Relaxed structures from a DFT study of the Si vacancy at the Frank partial of interstitial type in Si (Fd-3m)

They can include metastable forms and reference structures, such as a clean host or a free molecule. Learned potentials proposed many of the starting structures, and made any amorphous part.

The defect in the dipole's cell (Si623, charge +1, net moment 1 μB), relaxed in r2SCAN:
623
Lattice="20.0514 -20.3168 -0.0005 20.2121 20.3168 -0.0013 0 0 15.3992" pbc="T T T"
Si 25.365 -12.391 0.017
Si 18.666 -9.746 0.021
Si 14.13 -9.152 0.01
Si 20.914 -9 0.037
Si 14.144 -6.762 0.045
Si 25.585 6.779 0.024
Si 18.803 9.028 0.031
Si 21.053 9.774 0.011
Si 14.335 12.404 0.017
Si 25.382 -10.046 0.051
Si 27.666 -9.517 0.09
Si 27.664 -7.132 0.099
Si 20.94 -6.648 0.07
Si 29.924 -6.546 0.103
Si 23.221 -5.961 0.084
Si 16.38 -5.89 0.065
Si 29.941 -4.14 0.138
Si 23.271 -3.585 0.114
Si 16.393 -3.51 0.112
Si 25.566 -2.881 0.131
Si 11.803 -2.81 0.119
Si 18.675 -2.732 0.115
Si 21.062 2.754 0.107
Si 27.975 2.825 0.082
Si 23.346 3.529 0.09
Si 16.463 3.607 0.128
Si 23.348 5.911 0.051
Si 16.504 5.983 0.09
Si 9.781 6.559 0.125
Si 18.783 6.675 0.067
Si 12.046 7.142 0.11
Si 12.042 9.526 0.089
Si 14.327 10.059 0.052
Si 25.621 -0.465 0.209
Si 18.734 -0.36 0.173
Si 21.018 0.381 0.16
Si 14.174 2.896 0.159
Si 9.761 4.161 0.173
Si 27.915 0.319 0.311
Si 14.18 0.475 0.272
Si 11.915 -0.293 0.425
Si 31.466 1.407 1.446
Si 8.287 -1.337 1.476
Si 5.997 -1.139 1.604
Si 33.764 -1.08 1.732
Si 5.931 1.123 1.661
Si 33.732 1.187 1.696
Si 3.819 1.955 1.748
Si 37.754 1.991 1.734
Si 22.063 18.353 1.735
Si 19.697 -19.14 1.754
Si 6.386 -4.77 1.839
Si 8.503 -3.634 1.841
Si 35.855 -1.939 1.761
Si 22.123 16.011 1.836
Si 19.911 19.165 1.756
Si 24.119 -16.064 1.875
Si 17.579 -15.986 1.864
Si 19.772 -15.199 1.871
Si 26.446 -13.254 1.941
Si 13.104 -13.179 1.887
Si 19.766 -12.867 1.907
Si 15.284 -12.211 1.901
Si 22 -12.141 1.922
Si 15.289 -9.856 1.933
Si 10.816 -9.566 1.899
Si 17.517 -9.005 1.949
Si 10.861 -7.187 1.891
Si 33.34 -4.734 1.908
Si 35.63 -4.239 1.881
Si 31.237 3.68 1.869
Si 6.364 4.736 1.899
Si 33.339 4.817 1.864
Si 28.876 7.182 1.865
Si 22.204 9.033 1.938
Si 28.909 9.573 1.877
Si 24.434 9.885 1.916
Si 17.701 12.172 1.909
Si 24.435 12.244 1.883
Si 19.939 12.889 1.895
Si 26.619 13.219 1.864
Si 13.255 13.258 1.944
Si 19.928 15.221 1.854
Si 28.745 -10.441 2.018
Si 22.021 -9.805 1.959
Si 24.296 -9.18 1.978
Si 31.003 -7.488 2.017
Si 24.318 -6.816 2.007
Si 17.533 -6.644 1.985
Si 26.597 -6.2 2.028
Si 12.984 -6.025 1.972
Si 19.797 -5.872 1.998
Si 12.973 -3.589 2.034
Si 19.831 -3.509 2.033
Si 22.124 -2.78 2.041
Si 15.235 -2.731 2.043
Si 24.51 2.751 2.016
Si 19.902 3.533 2.029
Si 26.776 3.609 1.994
Si 19.929 5.898 1.994
Si 26.746 6.042 1.951
Si 13.115 6.207 2.037
Si 22.193 6.67 1.972
Si 15.396 6.829 2.013
Si 8.699 7.495 2.034
Si 15.415 9.193 1.979
Si 17.687 9.832 1.951
Si 10.959 10.446 2.015
Si 26.637 -3.793 2.055
Si 28.912 -3.147 2.098
Si 22.174 -0.404 2.082
Si 17.585 0.426 2.105
Si 24.458 0.353 2.109
Si 17.611 2.803 2.053
Si 10.796 3.155 2.132
Si 13.078 3.799 2.075
Si 15.315 -0.336 2.167
Si 28.848 -0.706 2.348
Si 10.87 0.717 2.428
Si 8.809 -0.065 3.339
Si 30.883 0.082 3.263
Si 5.016 -1.931 3.551
Si 32.538 -1.579 3.622
Si 7.124 1.594 3.587
Si 34.672 1.967 3.648
Si 20.717 -18.343 3.693
Si 2.856 -1.161 3.656
Si 36.841 -1.133 3.69
Si 2.809 1.154 3.671
Si 36.812 1.18 3.683
Si 18.922 18.358 3.699
Si 20.837 -16.002 3.79
Si 23.054 -15.266 3.806
Si 16.485 -15.21 3.788
Si 23.084 -12.952 3.844
Si 16.446 -12.89 3.822
Si 18.658 -12.089 3.834
Si 11.966 -10.22 3.824
Si 9.712 -6.539 3.807
Si 5.181 -4.222 3.758
Si 9.728 -4.146 3.79
Si 32.251 -3.87 3.819
Si 7.444 3.876 3.821
Si 29.977 4.179 3.79
Si 34.53 4.258 3.784
Si 30.003 6.566 3.804
Si 32.134 7.734 3.809
Si 25.592 9.177 3.844
Si 27.756 10.236 3.807
Si 21.053 12.114 3.824
Si 27.794 12.605 3.791
Si 23.267 12.919 3.806
Si 16.616 12.962 3.842
Si 23.222 15.241 3.766
Si 16.645 15.276 3.807
Si 18.86 16.015 3.782
Si 25.363 -12.395 3.867
Si 25.378 -10.051 3.9
Si 18.66 -9.749 3.871
Si 27.663 -9.524 3.94
Si 14.126 -9.153 3.859
Si 20.909 -9.004 3.886
Si 27.659 -7.142 3.949
Si 14.143 -6.763 3.894
Si 20.932 -6.654 3.92
Si 23.21 -5.969 3.934
Si 16.378 -5.891 3.913
Si 27.915 2.828 3.942
Si 23.341 3.531 3.937
Si 23.347 5.913 3.899
Si 16.506 5.983 3.941
Si 18.785 6.676 3.917
Si 25.582 6.785 3.874
Si 18.804 9.029 3.88
Si 12.042 9.522 3.937
Si 21.055 9.773 3.862
Si 14.326 10.055 3.902
Si 14.339 12.399 3.869
Si 29.922 -6.561 3.956
Si 29.94 -4.164 3.989
Si 23.254 -3.593 3.967
Si 16.393 -3.511 3.96
Si 25.539 -2.887 3.985
Si 11.803 -2.81 3.97
Si 18.673 -2.732 3.962
Si 18.731 -0.36 4.017
Si 21.012 0.382 4.001
Si 21.059 2.755 3.955
Si 14.176 2.897 4.009
Si 16.465 3.607 3.978
Si 9.759 4.159 4.022
Si 9.78 6.556 3.974
Si 12.045 7.139 3.958
Si 25.538 -0.464 4.081
Si 14.182 0.475 4.12
Si 27.796 0.308 4.196
Si 11.917 -0.293 4.274
Si 8.282 -1.339 5.325
Si 31.382 1.367 5.267
Si 5.992 -1.139 5.455
Si 5.914 1.123 5.518
Si 33.657 1.159 5.523
Si 19.724 -19.144 5.634
Si 35.828 -1.939 5.609
Si 33.721 -1.102 5.561
Si 3.795 1.95 5.611
Si 37.793 1.989 5.628
Si 22.069 18.35 5.598
Si 19.92 19.162 5.627
Si 24.117 -16.07 5.727
Si 17.569 -15.986 5.707
Si 19.763 -15.2 5.718
Si 13.093 -13.192 5.73
Si 15.275 -12.219 5.748
Si 10.819 -9.572 5.749
Si 10.863 -7.191 5.742
Si 6.386 -4.779 5.694
Si 33.328 -4.73 5.748
Si 35.621 -4.241 5.725
Si 8.5 -3.635 5.692
Si 31.205 3.655 5.683
Si 6.362 4.733 5.749
Si 33.315 4.8 5.706
Si 28.85 7.216 5.737
Si 28.898 9.592 5.741
Si 24.436 12.244 5.737
Si 19.941 12.886 5.748
Si 26.625 13.207 5.72
Si 19.936 15.218 5.71
Si 22.129 16.008 5.69
Si 26.443 -13.258 5.792
Si 19.761 -12.869 5.756
Si 21.995 -12.145 5.772
Si 15.282 -9.864 5.781
Si 22.016 -9.81 5.808
Si 24.29 -9.186 5.827
Si 17.51 -9.011 5.798
Si 17.526 -6.65 5.835
Si 12.985 -6.026 5.823
Si 19.788 -5.878 5.848
Si 19.931 5.901 5.846
Si 26.733 6.046 5.807
Si 22.197 6.67 5.826
Si 22.206 9.033 5.79
Si 15.415 9.193 5.83
Si 17.69 9.823 5.807
Si 24.436 9.886 5.771
Si 17.707 12.159 5.771
Si 13.251 13.259 5.791
Si 28.743 -10.448 5.868
Si 31.002 -7.504 5.864
Si 24.31 -6.823 5.856
Si 26.589 -6.211 5.875
Si 26.622 -3.805 5.9
Si 12.974 -3.59 5.884
Si 19.82 -3.515 5.884
Si 28.9 -3.168 5.939
Si 22.106 -2.787 5.893
Si 15.238 -2.731 5.893
Si 22.129 -0.41 5.939
Si 24.482 2.748 5.875
Si 17.614 2.803 5.904
Si 19.905 3.535 5.882
Si 26.741 3.608 5.857
Si 13.078 3.8 5.925
Si 13.115 6.207 5.887
Si 15.396 6.828 5.863
Si 8.696 7.489 5.884
Si 10.958 10.435 5.864
Si 15.318 -0.336 6.016
Si 17.59 0.426 5.956
Si 24.389 0.351 5.971
Si 10.797 3.154 5.982
Si 28.816 -0.728 6.181
Si 10.875 0.717 6.276
Si 30.839 0.083 7.12
Si 8.816 -0.066 7.183
Si 5.019 -1.929 7.404
Si 7.136 1.594 7.427
Si 32.499 -1.577 7.467
Si 2.86 -1.159 7.515
Si 36.802 -1.135 7.544
Si 2.791 1.154 7.548
Si 36.754 1.178 7.536
Si 34.598 1.948 7.493
Si 20.692 -18.345 7.586
Si 20.829 -16.004 7.639
Si 16.474 -15.22 7.633
Si 5.179 -4.22 7.609
Si 9.729 -4.148 7.639
Si 29.972 4.168 7.622
Si 34.518 4.244 7.622
Si 30.005 6.556 7.648
Si 23.221 15.242 7.623
Si 18.855 16.018 7.63
Si 18.894 18.362 7.556
Si 23.048 -15.269 7.654
Si 23.078 -12.955 7.694
Si 16.438 -12.899 7.668
Si 25.358 -12.4 7.717
Si 18.65 -12.096 7.683
Si 11.967 -10.229 7.677
Si 25.373 -10.058 7.75
Si 18.655 -9.755 7.719
Si 14.126 -9.158 7.709
Si 20.903 -9.011 7.735
Si 14.142 -6.766 7.744
Si 9.713 -6.541 7.657
Si 32.237 -3.871 7.666
Si 7.446 3.878 7.67
Si 25.586 6.783 7.737
Si 32.136 7.72 7.659
Si 18.803 9.031 7.738
Si 25.594 9.175 7.701
Si 21.054 9.773 7.714
Si 27.763 10.224 7.683
Si 21.052 12.115 7.678
Si 14.335 12.406 7.719
Si 27.798 12.596 7.656
Si 23.266 12.92 7.659
Si 16.613 12.966 7.693
Si 16.642 15.281 7.652
Si 27.658 -9.532 7.788
Si 27.651 -7.153 7.796
Si 20.925 -6.66 7.769
Si 29.917 -6.58 7.798
Si 23.202 -5.978 7.784
Si 16.378 -5.893 7.765
Si 29.928 -4.192 7.825
Si 23.242 -3.602 7.815
Si 16.392 -3.513 7.812
Si 25.525 -2.904 7.832
Si 11.804 -2.811 7.819
Si 18.672 -2.734 7.816
Si 21.057 2.755 7.813
Si 27.906 2.818 7.787
Si 23.34 3.532 7.802
Si 16.466 3.606 7.828
Si 23.348 5.913 7.757
Si 16.506 5.983 7.79
Si 9.781 6.557 7.824
Si 18.785 6.676 7.771
Si 12.046 7.14 7.809
Si 12.042 9.522 7.788
Si 14.325 10.06 7.753
Si 25.497 -0.48 7.914
Si 18.726 -0.361 7.877
Si 21.004 0.382 7.868
Si 14.176 2.897 7.858
Si 9.761 4.16 7.872
Si 27.739 0.288 8.005
Si 14.184 0.476 7.97
Si 11.92 -0.293 8.123
Si 31.298 1.359 9.123
Si 8.293 -1.337 9.172
Si 6.005 -1.138 9.302
Si 33.66 -1.088 9.421
Si 5.94 1.124 9.361
Si 33.576 1.175 9.402
Si 22.058 18.356 9.448
Si 19.635 -19.14 9.512
Si 6.387 -4.771 9.542
Si 8.504 -3.633 9.541
Si 35.782 -1.922 9.47
Si 3.829 1.955 9.451
Si 37.667 1.98 9.521
Si 31.21 3.651 9.513
Si 22.119 16.013 9.542
Si 19.904 19.167 9.477
Si 24.119 -16.063 9.576
Si 17.557 -15.996 9.552
Si 19.755 -15.209 9.566
Si 26.446 -13.254 9.642
Si 13.1 -13.205 9.584
Si 19.752 -12.878 9.605
Si 15.276 -12.224 9.598
Si 21.987 -12.153 9.622
Si 15.284 -9.866 9.631
Si 10.819 -9.577 9.599
Si 17.512 -9.012 9.649
Si 10.863 -7.194 9.592
Si 33.329 -4.718 9.592
Si 35.617 -4.23 9.569
Si 6.365 4.737 9.599
Si 33.327 4.781 9.558
Si 28.894 7.149 9.624
Si 22.204 9.032 9.641
Si 28.917 9.55 9.613
Si 24.433 9.886 9.621
Si 17.699 12.177 9.629
Si 24.436 12.244 9.587
Si 19.937 12.891 9.6
Si 26.62 13.218 9.568
Si 13.248 13.268 9.642
Si 19.923 15.224 9.564
Si 28.744 -10.443 9.719
Si 22.007 -9.819 9.658
Si 24.281 -9.199 9.677
Si 31.001 -7.496 9.717
Si 24.295 -6.841 9.706
Si 17.529 -6.65 9.686
Si 26.57 -6.24 9.724
Si 12.985 -6.028 9.672
Si 19.791 -5.878 9.7
Si 26.589 -3.848 9.747
Si 12.974 -3.591 9.734
Si 19.825 -3.513 9.737
Si 22.115 -2.785 9.748
Si 15.236 -2.732 9.744
Si 24.504 2.746 9.733
Si 19.901 3.533 9.735
Si 26.772 3.604 9.719
Si 19.929 5.897 9.697
Si 26.749 6.035 9.664
Si 13.115 6.208 9.738
Si 22.193 6.67 9.678
Si 15.396 6.83 9.712
Si 8.699 7.494 9.734
Si 15.414 9.195 9.679
Si 17.686 9.835 9.661
Si 10.96 10.441 9.716
Si 28.854 -3.24 9.767
Si 22.148 -0.408 9.8
Si 24.421 0.35 9.838
Si 17.585 0.425 9.811
Si 17.61 2.802 9.756
Si 10.798 3.155 9.832
Si 13.079 3.8 9.775
Si 28.734 -0.834 9.906
Si 15.315 -0.336 9.869
Si 10.878 0.718 10.126
Si 30.691 -0.068 10.83
Si 8.821 -0.067 11.035
Si 5.025 -1.928 11.249
Si 32.444 -1.55 11.346
Si 7.143 1.595 11.28
Si 20.73 -18.341 11.396
Si 2.869 -1.158 11.355
Si 36.79 -1.118 11.388
Si 2.82 1.155 11.371
Si 36.58 1.187 11.449
Si 18.883 18.372 11.405
Si 20.833 -16 11.486
Si 23.051 -15.263 11.503
Si 16.473 -15.244 11.484
Si 16.43 -12.913 11.52
Si 23.083 -12.949 11.543
Si 18.646 -12.103 11.533
Si 11.967 -10.229 11.524
Si 9.713 -6.54 11.505
Si 5.179 -4.218 11.456
Si 9.73 -4.147 11.489
Si 32.256 -3.86 11.521
Si 34.337 1.893 11.484
Si 7.447 3.879 11.52
Si 34.509 4.218 11.494
Si 32.142 7.717 11.51
Si 25.593 9.173 11.548
Si 27.756 10.236 11.518
Si 21.051 12.116 11.525
Si 27.794 12.606 11.496
Si 23.265 12.921 11.507
Si 23.222 15.243 11.468
Si 16.614 15.322 11.521
Si 18.839 16.028 11.484
Si 25.364 -12.393 11.568
Si 25.379 -10.049 11.6
Si 18.655 -9.758 11.57
Si 27.665 -9.521 11.641
Si 14.129 -9.159 11.559
Si 20.905 -9.01 11.586
Si 27.661 -7.138 11.649
Si 14.143 -6.766 11.594
Si 20.931 -6.657 11.621
Si 23.211 -5.97 11.636
Si 16.379 -5.892 11.614
Si 27.968 2.801 11.637
Si 23.344 3.529 11.649
Si 30.112 4.011 11.552
Si 23.348 5.91 11.604
Si 16.504 5.983 11.64
Si 30.061 6.46 11.553
Si 18.783 6.675 11.619
Si 25.585 6.779 11.582
Si 18.803 9.028 11.584
Si 12.042 9.525 11.64
Si 21.052 9.774 11.562
Si 14.326 10.061 11.601
Si 14.333 12.407 11.566
Si 16.602 12.994 11.554
Si 29.926 -6.557 11.653
Si 29.942 -4.157 11.679
Si 23.26 -3.593 11.67
Si 16.392 -3.512 11.661
Si 25.551 -2.891 11.684
Si 11.804 -2.81 11.669
Si 18.673 -2.733 11.666
Si 18.73 -0.361 11.728
Si 21.011 0.381 11.72
Si 21.06 2.753 11.662
Si 14.175 2.897 11.709
Si 16.463 3.607 11.679
Si 9.762 4.162 11.722
Si 9.782 6.56 11.674
Si 12.047 7.142 11.659
Si 25.58 -0.471 11.771
Si 27.883 0.306 11.837
Si 14.182 0.476 11.822
Si 11.918 -0.293 11.975
Si 8.291 -1.338 13.023
Si 6.002 -1.137 13.151
Si 5.937 1.125 13.209
Si 19.705 -19.142 13.309
Si 35.709 -1.814 13.298
Si 33.56 -0.934 13.287
Si 3.824 1.955 13.296
Si 37.762 1.983 13.293
Si 22.073 18.351 13.287
Si 19.925 19.166 13.31
Si 24.12 -16.063 13.424
Si 17.57 -15.991 13.406
Si 19.765 -15.198 13.416
Si 13.124 -13.113 13.442
Si 10.819 -9.574 13.446
Si 10.863 -7.191 13.439
Si 6.386 -4.771 13.39
Si 35.568 -4.155 13.429
Si 8.503 -3.634 13.39
Si 32.942 1.472 13.446
Si 31.486 3.545 13.425
Si 6.365 4.737 13.449
Si 33.407 4.899 13.427
Si 28.871 7.185 13.433
Si 28.908 9.574 13.438
Si 24.435 12.245 13.434
Si 19.937 12.892 13.445
Si 26.619 13.218 13.415
Si 19.926 15.225 13.406
Si 22.123 16.01 13.387
Si 26.446 -13.254 13.491
Si 19.763 -12.865 13.454
Si 15.306 -12.192 13.453
Si 22 -12.137 13.471
Si 15.299 -9.842 13.482
Si 22.026 -9.799 13.508
Si 24.304 -9.168 13.527
Si 17.524 -8.999 13.499
Si 17.535 -6.64 13.536
Si 12.985 -6.027 13.521
Si 19.797 -5.871 13.549
Si 33.309 -4.73 13.453
Si 19.928 5.898 13.545
Si 26.748 6.03 13.503
Si 22.193 6.67 13.525
Si 22.203 9.032 13.489
Si 15.414 9.195 13.528
Si 17.687 9.829 13.505
Si 24.433 9.886 13.468
Si 17.701 12.168 13.467
Si 13.248 13.259 13.491
Si 28.744 -10.443 13.569
Si 30.998 -7.493 13.569
Si 24.334 -6.799 13.556
Si 26.621 -6.173 13.576
Si 26.684 -3.751 13.599
Si 12.974 -3.59 13.583
Si 19.83 -3.508 13.586
Si 28.979 -3.078 13.627
Si 22.121 -2.782 13.596
Si 15.236 -2.732 13.594
Si 22.17 -0.406 13.643
Si 24.513 2.745 13.573
Si 17.61 2.802 13.605
Si 19.901 3.533 13.582
Si 26.784 3.589 13.552
Si 13.077 3.8 13.625
Si 13.114 6.208 13.587
Si 15.395 6.83 13.562
Si 8.699 7.494 13.584
Si 10.958 10.443 13.567
Si 15.315 -0.336 13.719
Si 24.453 0.348 13.677
Si 17.585 0.426 13.66
Si 10.797 3.156 13.682
Si 29.044 -0.579 13.804
Si 10.874 0.718 13.976
Si 31.13 0.244 14.73
Si 8.816 -0.067 14.886
Si 5.023 -1.928 15.098
Si 7.138 1.595 15.13
Si 34.554 1.959 15.112
Si 20.726 -18.34 15.239
Si 32.523 -1.593 15.242
Si 2.866 -1.158 15.203
Si 36.809 -1.122 15.217
Si 2.816 1.156 15.219
Si 36.724 1.189 15.188
Si 18.898 18.366 15.228
Si 20.835 -15.998 15.336
Si 16.505 -15.212 15.345
Si 5.179 -4.218 15.305
Si 9.729 -4.147 15.338
Si 30.093 4.097 15.296
Si 34.554 4.261 15.344
Si 30.041 6.516 15.325
Si 27.793 12.607 15.343
Si 23.221 15.243 15.316
Si 16.622 15.312 15.333
Si 18.847 16.023 15.325
Si 23.053 -15.262 15.352
Si 16.451 -12.889 15.375
Si 23.085 -12.947 15.392
Si 18.663 -12.087 15.385
Si 11.966 -10.214 15.377
Si 9.712 -6.539 15.354
Si 32.253 -3.884 15.385
Si 7.446 3.878 15.37
Si 32.139 7.739 15.364
Si 25.593 9.173 15.393
Si 27.755 10.238 15.36
Si 21.051 12.116 15.372
Si 23.265 12.92 15.355
Si 16.606 12.987 15.379
